Relaxed surfaces of Pd5Te6Bi2Br2 (P-3m1)

Miller indices refer to the conventional cell with roughly a = 4.2 Å, c = 24.7 Å. A slab's termination, or an adsorbate's site, needn't be the most stable one. Unless it was free, the lattice is the bulk crystal's, which may come from another functional.

A (0001) slab (2 Bi, 2 Br, 5 Pd and 6 Te atoms), relaxed in r2SCAN+rVV10:
15
Lattice="4.2167 0 0 -2.1083 3.6517 0 0 0 36.2059" pbc="T T F"
Br 0 2.434 7.226
Bi 0 0 9.11
Te 2.108 1.217 10.995
Pd 0 0 12.445
Te 0 2.434 13.935
Pd 0 0 15.277
Te 2.108 1.217 16.694
Pd 0 0 18.103
Te 0 2.434 19.512
Pd 0 0 20.928
Te 2.108 1.217 22.27
Pd 0 0 23.761
Te 0 2.434 25.211
Bi 0 0 27.096
Br 2.108 1.217 28.98
